Relaxed structures from a DFT study of Bi at the Σ5 (310)[001] symmetric tilt grain boundary in fcc Cu

They can include metastable forms and reference structures, such as a clean host or a free molecule. Learned potentials proposed many of the starting structures, and made any amorphous part.

A periodic cell (BiCu159), relaxed in r2SCAN with the first 24 atoms held:
160
Lattice="7.1513 5.6536 0 -7.1513 5.6536 0 0 0 23.2678" pbc="T T T"
Cu 0.894 0.896 0
Cu -4.469 4.713 0
Cu -0.894 4.713 0
Cu 2.682 4.714 0
Cu -2.682 6.549 0
Cu 0.894 6.549 0
Cu 4.47 6.549 0
Cu -0.894 10.367 0
Cu -2.681 3.13 1.147
Cu 0.894 3.131 1.147
Cu -2.682 8.784 1.147
Cu 0.894 8.784 1.147
Cu -0.894 1.404 1.563
Cu -4.469 7.059 1.563
Cu -0.894 7.058 1.563
Cu 2.682 7.058 1.563
Cu -0.894 1.404 21.704
Cu -4.469 7.059 21.704
Cu -0.894 7.058 21.704
Cu 2.682 7.058 21.704
Cu -2.681 3.13 22.12
Cu 0.894 3.131 22.12
Cu -2.682 8.784 22.12
Cu 0.894 8.784 22.12
Cu -6.254 5.356 2.09
Cu -2.68 5.356 2.091
Cu 0.892 5.356 2.089
Cu 4.469 5.355 2.088
Cu -4.467 3.696 2.694
Cu -0.894 3.696 2.695
Cu 2.68 3.697 2.691
Cu -0.891 9.349 2.692
Cu 0.894 1.952 3.278
Cu -2.681 7.606 3.28
Cu 0.896 7.606 3.278
Cu 4.47 7.605 3.279
Cu -4.466 5.93 3.816
Cu -0.893 5.929 3.816
Cu 2.682 5.929 3.809
Cu 6.259 5.928 3.811
Cu -2.681 4.237 4.375
Cu 0.892 4.237 4.371
Cu 4.471 4.236 4.362
Cu 0.9 9.891 4.37
Cu 2.682 2.539 4.948
Cu -0.887 8.192 4.947
Cu -0.897 2.536 4.951
Cu 2.689 8.19 4.952
Cu 0.895 0.837 5.512
Cu -2.679 6.49 5.518
Cu 0.898 6.49 5.512
Cu 4.469 6.484 5.512
Cu -4.46 4.801 6.072
Cu -0.898 4.8 6.07
Cu 2.686 4.8 6.056
Cu -0.891 10.453 6.058
Cu -2.68 3.099 6.64
Cu 0.888 3.101 6.624
Cu -2.678 8.761 6.613
Cu 0.906 8.754 6.625
Cu -0.904 1.394 7.207
Cu 2.699 7.046 7.208
Cu -4.465 7.06 7.203
Cu -0.889 7.059 7.202
Cu -6.257 5.359 7.75
Cu 0.901 5.36 7.75
Cu -2.678 5.369 7.789
Cu 4.475 5.351 7.776
Cu -4.458 3.673 8.317
Cu -0.898 3.676 8.317
Cu 2.683 3.693 8.293
Cu -0.884 9.343 8.295
Cu 0.877 1.941 8.861
Cu 0.918 7.594 8.863
Cu 4.475 7.573 8.914
Cu -2.677 7.65 8.859
Cu -4.505 5.935 9.468
Cu -0.85 5.935 9.468
Cu 2.683 5.922 9.499
Cu 6.268 5.921 9.498
Cu -2.678 4.164 10.031
Cu 0.886 4.263 10.007
Cu 0.911 9.914 10.008
Cu 4.475 4.26 10.064
Cu 2.57 2.582 10.445
Cu -0.775 8.234 10.447
Cu -0.865 2.472 10.475
Cu 2.661 8.128 10.476
Cu 0.886 0.923 11.633
Cu -0.833 4.65 11.63
Cu -4.521 4.653 11.631
Cu 2.66 4.775 11.632
Cu 0.908 6.575 11.633
Cu 4.47 6.586 11.631
Bi -2.676 6.675 11.633
Cu -0.863 10.432 11.632
Cu -0.866 2.474 12.792
Cu 2.579 2.583 12.822
Cu 2.659 8.128 12.793
Cu -0.778 8.24 12.824
Cu -2.678 4.164 13.229
Cu 4.476 4.264 13.203
Cu 0.886 4.261 13.255
Cu 0.912 9.916 13.258
Cu -4.505 5.936 13.797
Cu -0.849 5.937 13.796
Cu 2.68 5.922 13.766
Cu 6.268 5.921 13.768
Cu 0.88 1.941 14.401
Cu 0.918 7.596 14.405
Cu 4.475 7.574 14.351
Cu -2.676 7.655 14.411
Cu -4.458 3.677 14.949
Cu -0.897 3.676 14.947
Cu 2.683 3.692 14.973
Cu -0.885 9.347 14.975
Cu -6.255 5.361 15.517
Cu -2.679 5.371 15.476
Cu 0.903 5.361 15.514
Cu 4.474 5.354 15.491
Cu -0.902 1.396 16.057
Cu 2.7 7.048 16.059
Cu -4.465 7.059 16.063
Cu -0.89 7.059 16.064
Cu -2.677 3.103 16.625
Cu 0.889 3.102 16.64
Cu 0.906 8.756 16.642
Cu -2.678 8.763 16.654
Cu -4.461 4.802 17.196
Cu -0.897 4.802 17.195
Cu 2.686 4.8 17.209
Cu -0.891 10.456 17.212
Cu -2.679 6.49 17.748
Cu 0.896 0.838 17.754
Cu 0.899 6.49 17.752
Cu 4.474 6.487 17.754
Cu -0.896 2.537 18.315
Cu 2.681 2.538 18.319
Cu -0.889 8.191 18.319
Cu 2.689 8.193 18.314
Cu -2.679 4.238 18.893
Cu 0.892 4.238 18.895
Cu 4.473 4.239 18.904
Cu 0.898 9.893 18.897
Cu -4.468 5.929 19.452
Cu -0.893 5.929 19.451
Cu 2.684 5.93 19.455
Cu 6.26 5.931 19.457
Cu 0.894 1.953 19.988
Cu -2.68 7.606 19.986
Cu 0.897 7.608 19.988
Cu 4.471 7.607 19.988
Cu -4.468 3.697 20.574
Cu -0.895 3.696 20.573
Cu 2.681 3.697 20.575
Cu -0.891 9.35 20.575
Cu -6.254 5.357 21.177
Cu -2.68 5.357 21.176
Cu 0.893 5.358 21.175
Cu 4.472 5.357 21.179

A periodic cell (BiCu159), relaxed in r2SCAN with the first 24 atoms held:
160
Lattice="7.1513 5.6536 0 -7.1513 5.6536 0 0 0 23.2678" pbc="T T T"
Cu 0.894 0.896 0
Cu -4.469 4.713 0
Cu -0.894 4.713 0
Cu 2.682 4.714 0
Cu -2.682 6.549 0
Cu 0.894 6.549 0
Cu 4.47 6.549 0
Cu -0.894 10.367 0
Cu -2.681 3.13 1.147
Cu 0.894 3.131 1.147
Cu -2.682 8.784 1.147
Cu 0.894 8.784 1.147
Cu -0.894 1.404 1.563
Cu -4.469 7.059 1.563
Cu -0.894 7.058 1.563
Cu 2.682 7.058 1.563
Cu -0.894 1.404 21.704
Cu -4.469 7.059 21.704
Cu -0.894 7.058 21.704
Cu 2.682 7.058 21.704
Cu -2.681 3.13 22.12
Cu 0.894 3.131 22.12
Cu -2.682 8.784 22.12
Cu 0.894 8.784 22.12
Cu -6.253 5.355 2.082
Cu -2.676 5.354 2.09
Cu 0.89 5.354 2.09
Cu 4.465 5.355 2.08
Cu -4.463 3.694 2.687
Cu -0.893 3.691 2.695
Cu 2.678 3.694 2.688
Cu -0.892 9.351 2.679
Cu 0.893 1.947 3.271
Cu -2.679 7.601 3.274
Cu 0.893 7.601 3.273
Cu 4.47 7.601 3.271
Cu -4.462 5.923 3.805
Cu -0.892 5.921 3.819
Cu 2.678 5.922 3.805
Cu 6.259 5.925 3.797
Cu 4.468 4.234 4.345
Cu 0.9 9.887 4.345
Cu -2.674 4.225 4.373
Cu 0.888 4.224 4.372
Cu 2.681 2.528 4.934
Cu -0.891 8.192 4.93
Cu 2.688 8.181 4.934
Cu -0.893 2.521 4.95
Cu 0.898 0.823 5.494
Cu -2.679 6.479 5.508
Cu 0.896 6.479 5.507
Cu 4.468 6.477 5.493
Cu -4.46 4.782 6.048
Cu 2.679 4.784 6.046
Cu -0.89 10.459 6.032
Cu -0.891 4.771 6.075
Cu -2.684 3.067 6.634
Cu 0.902 3.068 6.633
Cu -2.685 8.765 6.588
Cu 0.903 8.764 6.589
Cu -0.888 1.378 7.207
Cu -4.473 7.036 7.184
Cu -0.89 7.039 7.162
Cu 2.691 7.038 7.185
Cu -6.233 5.37 7.744
Cu 4.452 5.374 7.743
Cu -2.693 5.313 7.752
Cu 0.913 5.316 7.751
Cu -0.889 9.385 8.238
Cu -0.888 3.593 8.311
Cu -4.469 3.676 8.315
Cu 2.689 3.677 8.314
Cu -2.715 7.591 8.768
Cu 0.933 7.594 8.773
Cu 0.943 1.922 8.934
Cu 4.43 7.578 8.933
Cu -0.887 5.762 9.371
Cu -4.41 5.935 9.524
Cu 2.628 5.939 9.528
Cu 6.263 5.973 9.467
Cu 4.452 4.368 10.002
Cu 0.918 10.019 10.007
Cu -2.703 4.19 10.08
Cu 0.924 4.186 10.082
Cu -0.892 2.496 10.489
Cu 2.778 2.508 10.488
Cu 2.596 8.167 10.489
Bi -0.895 8.059 10.618
Cu 0.977 0.993 11.604
Cu -0.891 4.739 11.623
Cu 4.388 6.646 11.608
Cu -4.505 4.722 11.653
Cu 2.731 4.711 11.653
Cu 6.261 4.962 11.672
Cu -2.802 6.469 11.942
Cu 1.03 6.461 11.921
Cu -0.891 2.479 12.791
Cu 2.689 2.526 12.815
Cu 2.685 8.184 12.815
Cu -0.888 8.224 13.063
Cu -2.676 4.216 13.22
Cu 0.898 4.215 13.216
Cu 4.492 4.272 13.271
Cu 0.883 9.93 13.271
Cu -4.484 5.932 13.783
Cu -0.889 5.912 13.779
Cu 2.705 5.932 13.777
Cu 6.261 5.95 13.839
Cu 0.9 1.951 14.378
Cu -2.722 7.598 14.431
Cu 0.946 7.599 14.429
Cu 4.473 7.605 14.38
Cu -0.889 3.669 14.946
Cu -4.463 3.69 14.97
Cu 2.681 3.69 14.967
Cu -0.891 9.39 15.069
Cu -6.24 5.378 15.53
Cu -2.677 5.355 15.495
Cu 0.898 5.355 15.494
Cu 4.46 5.377 15.529
Cu -0.889 1.408 16.082
Cu -4.478 7.056 16.082
Cu -0.89 7.063 16.051
Cu 2.697 7.054 16.081
Cu -2.675 3.104 16.641
Cu 0.895 3.104 16.642
Cu -2.692 8.763 16.664
Cu 0.909 8.763 16.665
Cu -4.459 4.805 17.214
Cu -0.891 4.804 17.192
Cu 2.676 4.803 17.214
Cu -0.891 10.475 17.247
Cu -2.675 6.492 17.749
Cu 0.893 6.491 17.749
Cu 0.898 0.842 17.775
Cu 4.472 6.495 17.774
Cu -0.892 2.543 18.326
Cu 2.679 2.54 18.331
Cu -0.892 8.194 18.319
Cu 2.688 8.194 18.329
Cu -2.675 4.241 18.9
Cu 0.89 4.24 18.9
Cu 4.466 4.241 18.91
Cu 0.901 9.896 18.911
Cu -4.461 5.931 19.461
Cu -0.892 5.931 19.453
Cu 2.676 5.931 19.46
Cu 6.259 5.936 19.475
Cu 0.896 1.956 19.996
Cu -2.678 7.607 19.989
Cu 0.893 7.608 19.988
Cu 4.471 7.61 19.996
Cu -4.467 3.699 20.58
Cu -0.894 3.698 20.58
Cu 2.679 3.699 20.58
Cu -0.893 9.351 20.578
Cu -6.252 5.358 21.182
Cu -2.677 5.358 21.18
Cu 0.892 5.358 21.18
Cu 4.468 5.357 21.183

A periodic cell (BiCu159), relaxed in r2SCAN with the first 24 atoms held:
160
Lattice="7.1513 5.6536 0 -7.1513 5.6536 0 0 0 23.2678" pbc="T T T"
Cu 0.894 0.896 0
Cu -4.469 4.713 0
Cu -0.894 4.713 0
Cu 2.682 4.714 0
Cu -2.682 6.549 0
Cu 0.894 6.549 0
Cu 4.47 6.549 0
Cu -0.894 10.367 0
Cu -2.681 3.13 1.147
Cu 0.894 3.131 1.147
Cu -2.682 8.784 1.147
Cu 0.894 8.784 1.147
Cu -0.894 1.404 1.563
Cu -4.469 7.059 1.563
Cu -0.894 7.058 1.563
Cu 2.682 7.058 1.563
Cu -0.894 1.404 21.704
Cu -4.469 7.059 21.704
Cu -0.894 7.058 21.704
Cu 2.682 7.058 21.704
Cu -2.681 3.13 22.12
Cu 0.894 3.131 22.12
Cu -2.682 8.784 22.12
Cu 0.894 8.784 22.12
Cu -6.256 5.354 2.086
Cu -2.68 5.355 2.084
Cu 0.893 5.356 2.086
Cu 4.47 5.354 2.086
Cu -4.47 3.694 2.688
Cu -0.893 3.698 2.679
Cu 2.684 3.695 2.69
Cu -0.892 9.347 2.692
Cu 0.898 1.95 3.265
Cu -2.676 7.603 3.277
Cu 0.89 7.602 3.278
Cu 4.466 7.604 3.265
Cu -4.458 5.925 3.801
Cu -0.893 5.922 3.813
Cu 2.675 5.925 3.804
Cu 6.26 5.927 3.8
Cu -2.676 4.228 4.358
Cu 0.89 4.228 4.36
Cu 4.472 4.235 4.364
Cu 0.897 9.888 4.364
Cu -0.891 2.538 4.921
Cu 2.689 2.531 4.94
Cu 2.68 8.185 4.939
Cu -0.891 8.187 4.951
Cu 0.909 0.836 5.479
Cu -2.673 6.475 5.513
Cu 0.887 6.474 5.514
Cu 4.461 6.49 5.479
Cu -4.45 4.792 6.043
Cu 2.669 4.792 6.044
Cu -0.89 10.461 6.048
Cu -0.892 4.775 6.071
Cu -2.682 3.089 6.618
Cu 0.901 3.088 6.62
Cu -2.682 8.746 6.615
Cu 0.9 8.746 6.614
Cu -0.888 1.434 7.136
Cu -4.452 7.043 7.194
Cu -0.891 7.021 7.199
Cu 2.672 7.044 7.192
Cu -6.22 5.376 7.699
Cu 4.441 5.375 7.699
Cu -2.672 5.329 7.781
Cu 0.892 5.328 7.781
Cu -4.449 3.671 8.282
Cu -0.889 3.656 8.334
Cu 2.671 3.669 8.284
Cu -0.89 9.303 8.257
Cu 0.93 1.951 8.903
Cu -2.662 7.56 8.864
Cu 0.883 7.559 8.86
Cu 4.443 7.606 8.899
Cu 6.263 5.977 9.254
Cu -4.452 5.939 9.506
Cu -0.889 5.876 9.509
Cu 2.671 5.938 9.504
Cu 4.445 4.211 9.871
Cu 0.932 9.862 9.867
Cu -2.715 4.212 10.093
Cu 0.934 4.211 10.092
Cu -0.891 2.492 10.471
Cu 2.774 2.535 10.466
Cu -0.889 8.074 10.456
Cu 2.6 8.185 10.464
Cu 1.087 1.21 11.649
Cu -0.891 4.721 11.631
Cu -4.571 4.763 11.63
Cu 2.789 4.763 11.627
Bi 6.268 4.959 11.628
Cu -2.701 6.528 11.625
Cu 0.916 6.527 11.625
Cu 4.284 6.853 11.653
Cu -0.888 2.504 12.801
Cu 2.785 2.542 12.802
Cu -0.893 8.076 12.808
Cu 2.591 8.196 12.8
Cu -2.715 4.216 13.171
Cu 0.938 4.214 13.168
Cu 4.444 4.225 13.392
Cu 0.929 9.877 13.397
Cu -4.447 5.943 13.758
Cu -0.891 5.877 13.755
Cu 2.67 5.943 13.754
Cu 6.261 5.988 14.003
Cu 0.935 1.957 14.363
Cu -2.659 7.567 14.407
Cu 0.881 7.566 14.402
Cu 4.441 7.612 14.363
Cu -0.888 3.661 14.936
Cu -4.452 3.677 14.983
Cu 2.673 3.677 14.982
Cu -0.892 9.311 15.007
Cu -2.671 5.333 15.484
Cu 0.894 5.334 15.482
Cu -6.224 5.383 15.566
Cu 4.443 5.383 15.565
Cu -0.891 1.438 16.127
Cu -4.452 7.047 16.073
Cu -0.889 7.026 16.065
Cu 2.67 7.047 16.069
Cu -2.682 3.092 16.646
Cu 0.903 3.093 16.645
Cu -2.682 8.753 16.651
Cu 0.899 8.753 16.65
Cu -4.453 4.796 17.222
Cu -0.89 4.781 17.196
Cu 2.669 4.797 17.223
Cu -0.893 10.464 17.218
Cu 0.907 0.84 17.786
Cu -2.671 6.481 17.75
Cu 0.89 6.48 17.752
Cu 4.461 6.493 17.785
Cu -0.891 2.541 18.343
Cu 2.687 2.535 18.328
Cu -0.892 8.191 18.316
Cu 2.679 8.187 18.325
Cu -2.674 4.233 18.905
Cu 0.891 4.233 18.907
Cu 4.469 4.237 18.903
Cu 0.896 9.889 18.902
Cu -4.459 5.928 19.463
Cu -0.893 5.926 19.453
Cu 2.674 5.927 19.465
Cu 6.259 5.928 19.465
Cu 0.9 1.954 20
Cu -2.677 7.605 19.989
Cu 0.891 7.605 19.989
Cu 4.467 7.606 20
Cu -4.47 3.697 20.578
Cu -0.894 3.7 20.587
Cu 2.682 3.696 20.579
Cu -0.893 9.349 20.577
Cu -6.255 5.356 21.18
Cu -2.679 5.357 21.181
Cu 0.893 5.357 21.182
Cu 4.469 5.355 21.18

A periodic cell (BiCu159), relaxed in r2SCAN with the first 24 atoms held:
160
Lattice="7.1513 5.6536 0 -7.1513 5.6536 0 0 0 23.2678" pbc="T T T"
Cu 0.894 0.896 0
Cu -4.469 4.713 0
Cu -0.894 4.713 0
Cu 2.682 4.714 0
Cu -2.682 6.549 0
Cu 0.894 6.549 0
Cu 4.47 6.549 0
Cu -0.894 10.367 0
Cu -2.681 3.13 1.147
Cu 0.894 3.131 1.147
Cu -2.682 8.784 1.147
Cu 0.894 8.784 1.147
Cu -0.894 1.404 1.563
Cu -4.469 7.059 1.563
Cu -0.894 7.058 1.563
Cu 2.682 7.058 1.563
Cu -0.894 1.404 21.704
Cu -4.469 7.059 21.704
Cu -0.894 7.058 21.704
Cu 2.682 7.058 21.704
Cu -2.681 3.13 22.12
Cu 0.894 3.131 22.12
Cu -2.682 8.784 22.12
Cu 0.894 8.784 22.12
Cu -6.252 5.357 2.083
Cu -2.675 5.356 2.091
Cu 0.889 5.355 2.091
Cu 4.463 5.357 2.081
Cu -4.461 3.696 2.689
Cu -0.893 3.689 2.7
Cu 2.675 3.695 2.689
Cu -0.892 9.358 2.678
Cu 0.891 1.946 3.278
Cu -2.683 7.61 3.274
Cu 0.898 7.608 3.273
Cu 4.471 7.6 3.277
Cu -4.459 5.928 3.808
Cu -0.892 5.927 3.815
Cu 2.675 5.927 3.807
Cu 6.256 5.929 3.802
Cu 4.46 4.247 4.346
Cu 0.907 9.9 4.347
Cu -2.67 4.226 4.375
Cu 0.884 4.226 4.374
Cu 2.672 2.535 4.941
Cu -0.89 8.213 4.914
Cu 2.695 8.187 4.943
Cu -0.894 2.517 4.962
Cu 0.907 0.829 5.514
Cu -2.677 6.49 5.501
Cu 0.893 6.489 5.501
Cu 4.459 6.481 5.515
Cu -0.89 10.471 6.036
Cu -4.442 4.793 6.057
Cu -0.893 4.777 6.079
Cu 2.659 4.795 6.056
Cu -2.695 8.788 6.575
Cu 0.913 8.786 6.577
Cu -2.677 3.071 6.656
Cu 0.89 3.074 6.655
Cu -0.891 7.099 7.122
Cu -0.889 1.364 7.223
Cu -4.447 7.055 7.204
Cu 2.663 7.053 7.207
Cu -2.678 5.347 7.755
Cu 0.892 5.346 7.755
Cu -6.2 5.358 7.76
Cu 4.422 5.361 7.757
Cu -0.889 9.409 8.247
Cu -0.893 3.57 8.344
Cu -4.43 3.693 8.338
Cu 2.648 3.698 8.336
Cu -2.694 7.768 8.801
Cu 0.909 7.767 8.804
Cu 0.957 1.875 8.95
Cu 4.411 7.528 8.953
Cu 6.262 5.908 9.441
Cu -4.349 5.944 9.534
Cu 2.563 5.948 9.537
Bi -0.891 6.042 9.77
Cu -2.72 4.038 10.142
Cu 0.938 4.035 10.143
Cu 4.421 4.392 10.06
Cu 0.945 10.038 10.063
Cu -0.893 2.369 10.518
Cu 2.83 2.499 10.525
Cu 2.539 8.157 10.528
Cu -0.899 8.533 10.511
Cu 1.023 0.982 11.611
Cu 4.342 6.636 11.609
Cu 2.66 4.748 11.672
Cu -4.439 4.751 11.672
Cu 6.258 4.997 11.672
Cu -0.891 4.51 11.808
Cu -2.73 6.571 11.988
Cu 0.953 6.574 11.992
Cu -0.888 2.357 12.833
Cu 2.676 2.528 12.833
Cu -0.889 8.206 12.806
Cu 2.7 8.186 12.836
Cu 4.488 4.246 13.211
Cu 0.884 9.9 13.209
Cu -2.701 4.203 13.296
Cu 0.923 4.202 13.293
Cu -4.481 5.929 13.793
Cu -0.891 5.942 13.787
Cu 2.701 5.931 13.792
Cu 6.263 5.885 13.881
Cu 0.905 1.925 14.407
Cu -2.675 7.607 14.389
Cu 0.896 7.608 14.39
Cu 4.47 7.579 14.408
Cu -0.89 3.667 14.947
Cu -4.48 3.679 14.983
Cu 2.699 3.678 14.981
Cu -0.89 9.312 14.983
Cu -6.245 5.343 15.518
Cu 4.466 5.343 15.517
Cu -2.677 5.36 15.51
Cu 0.897 5.36 15.509
Cu -0.889 1.401 16.087
Cu -4.463 7.047 16.075
Cu -0.89 7.045 16.074
Cu 2.682 7.047 16.074
Cu -2.679 3.1 16.643
Cu 0.897 3.1 16.643
Cu -2.677 8.741 16.653
Cu 0.896 8.743 16.654
Cu -4.466 4.795 17.216
Cu -0.891 4.79 17.201
Cu 2.683 4.794 17.214
Cu -0.891 10.448 17.212
Cu 0.898 0.832 17.761
Cu -2.678 6.48 17.761
Cu 0.895 6.481 17.761
Cu 4.472 6.486 17.761
Cu -0.892 2.536 18.328
Cu 2.682 2.532 18.326
Cu -0.892 8.185 18.329
Cu 2.685 8.187 18.326
Cu -2.679 4.232 18.902
Cu 0.893 4.232 18.902
Cu 4.472 4.235 18.902
Cu 0.896 9.888 18.903
Cu -4.468 5.926 19.461
Cu -0.893 5.923 19.459
Cu 2.682 5.926 19.459
Cu 6.259 5.927 19.459
Cu 0.894 1.95 19.993
Cu -2.68 7.604 19.991
Cu 0.896 7.604 19.991
Cu 4.47 7.603 19.993
Cu -4.469 3.695 20.579
Cu -0.894 3.695 20.581
Cu 2.682 3.696 20.577
Cu -0.893 9.35 20.579
Cu -6.256 5.356 21.18
Cu -2.681 5.356 21.18
Cu 0.895 5.356 21.18
Cu 4.47 5.355 21.179

A periodic cell (BiCu160), relaxed in r2SCAN with the first 24 atoms held:
161
Lattice="7.1513 5.6536 0 -7.1513 5.6536 0 0 0 23.2678" pbc="T T T"
Cu 0.894 0.896 0
Cu -4.469 4.713 0
Cu -0.894 4.713 0
Cu 2.682 4.714 0
Cu -2.682 6.549 0
Cu 0.894 6.549 0
Cu 4.47 6.549 0
Cu -0.894 10.367 0
Cu -2.681 3.13 1.147
Cu 0.894 3.131 1.147
Cu -2.682 8.784 1.147
Cu 0.894 8.784 1.147
Cu -0.894 1.404 1.563
Cu -4.469 7.059 1.563
Cu -0.894 7.058 1.563
Cu 2.682 7.058 1.563
Cu -0.894 1.404 21.704
Cu -4.469 7.059 21.704
Cu -0.894 7.058 21.704
Cu 2.682 7.058 21.704
Cu -2.681 3.13 22.12
Cu 0.894 3.131 22.12
Cu -2.682 8.784 22.12
Cu 0.894 8.784 22.12
Cu -6.265 5.347 2.076
Cu -2.687 5.348 2.075
Cu 0.892 5.347 2.076
Cu 4.465 5.347 2.078
Cu -4.475 3.684 2.674
Cu -0.897 3.683 2.678
Cu 2.678 3.683 2.679
Cu -0.9 9.338 2.679
Cu 0.888 1.929 3.262
Cu -2.69 7.586 3.259
Cu 0.886 7.584 3.258
Cu 4.462 7.582 3.262
Cu -4.479 5.902 3.784
Cu -0.903 5.903 3.785
Cu 2.674 5.899 3.793
Cu 6.247 5.901 3.794
Cu -2.693 4.203 4.336
Cu 0.886 4.201 4.345
Cu 4.457 4.205 4.35
Cu 0.883 9.857 4.339
Cu -0.902 2.495 4.915
Cu 2.672 2.5 4.92
Cu -0.909 8.155 4.914
Cu 2.668 8.15 4.908
Cu 0.887 0.786 5.479
Cu -2.699 6.445 5.471
Cu 0.877 6.441 5.471
Cu 4.455 6.442 5.484
Cu -4.482 4.747 6.013
Cu -0.914 4.744 6.01
Cu 2.662 4.749 6.04
Cu -0.902 10.402 6.029
Cu -2.701 3.039 6.569
Cu 0.879 3.039 6.591
Cu -2.697 8.702 6.594
Cu 0.875 8.693 6.575
Cu -0.916 6.987 7.144
Cu 2.646 6.999 7.147
Cu -0.894 1.334 7.153
Cu -4.481 6.986 7.156
Cu -6.257 5.277 7.72
Cu -2.696 5.29 7.702
Cu 0.841 5.292 7.703
Cu 4.453 5.293 7.711
Cu -4.494 3.61 8.23
Cu -0.931 3.598 8.232
Cu 2.649 3.586 8.267
Cu -0.888 9.254 8.254
Cu 0.897 1.861 8.844
Cu -2.681 7.508 8.808
Cu 0.825 7.543 8.836
Cu 4.453 7.525 8.787
Cu 2.594 5.835 9.349
Cu -4.478 5.836 9.419
Cu 6.294 5.822 9.386
Cu -0.944 5.874 9.461
Cu 0.777 4.115 9.915
Cu 4.459 4.121 9.9
Cu -2.702 4.189 9.922
Cu 0.928 9.803 10.058
Cu 2.646 8.061 10.333
Cu -0.923 2.39 10.396
Cu 2.751 2.361 10.427
Cu -0.964 8.145 10.459
Cu 4.437 6.28 10.999
Cu 0.904 0.831 11.295
Cu 0.769 6.462 11.258
Cu 2.52 4.555 11.394
Cu -0.938 4.649 11.616
Cu -0.874 10.445 11.596
Cu -4.37 4.832 11.65
Cu -2.578 6.636 11.747
Cu -2.775 2.801 11.928
Cu -2.7 9.127 12.35
Cu 2.01 8.349 12.566
Cu -0.544 2.43 12.732
Cu 2.337 2.374 12.72
Cu -0.511 8.198 12.745
Cu 0.902 4.285 13.239
Cu 0.837 10.248 13.248
Cu -2.61 4.577 13.383
Bi 3.011 6.03 13.459
Cu -0.74 6.034 13.747
Cu 6.113 5.979 13.802
Cu -4.471 6.003 13.868
Cu -2.626 7.585 14.258
Cu -2.537 2.24 14.394
Cu 0.872 1.932 14.547
Cu 0.932 7.684 14.579
Cu 2.736 3.604 14.909
Cu -4.466 3.752 14.912
Cu -0.935 9.357 14.883
Cu -0.803 3.781 14.965
Cu 0.968 5.389 15.535
Cu -6.3 5.37 15.554
Cu -2.637 5.427 15.588
Cu 4.512 5.369 15.592
Cu -0.923 1.438 16.12
Cu -4.429 7.065 16.106
Cu -0.882 7.079 16.083
Cu 2.765 7.134 16.134
Cu -2.658 8.742 16.615
Cu 0.924 3.133 16.684
Cu -2.65 3.173 16.675
Cu 0.906 8.8 16.699
Cu -4.464 4.821 17.216
Cu -0.85 4.831 17.237
Cu 2.715 4.803 17.208
Cu -0.893 10.45 17.225
Cu 0.898 0.855 17.769
Cu -2.659 6.505 17.801
Cu 0.932 6.515 17.76
Cu 4.486 6.516 17.809
Cu 2.703 2.548 18.342
Cu -0.886 8.197 18.341
Cu -0.879 2.566 18.351
Cu 2.702 8.227 18.357
Cu 4.48 4.238 18.908
Cu -2.667 4.26 18.925
Cu 0.919 4.256 18.919
Cu 0.899 9.909 18.923
Cu -4.466 5.938 19.467
Cu -0.869 5.94 19.472
Cu 2.694 5.939 19.465
Cu 6.267 5.939 19.467
Cu 0.903 1.964 19.998
Cu -2.674 7.612 20.007
Cu 0.905 7.615 19.997
Cu 4.479 7.622 20.009
Cu -4.465 3.712 20.596
Cu -0.886 3.711 20.594
Cu 2.689 3.706 20.589
Cu -0.891 9.358 20.587
Cu -6.254 5.363 21.188
Cu -2.676 5.363 21.186
Cu 0.905 5.361 21.188
Cu 4.475 5.36 21.181
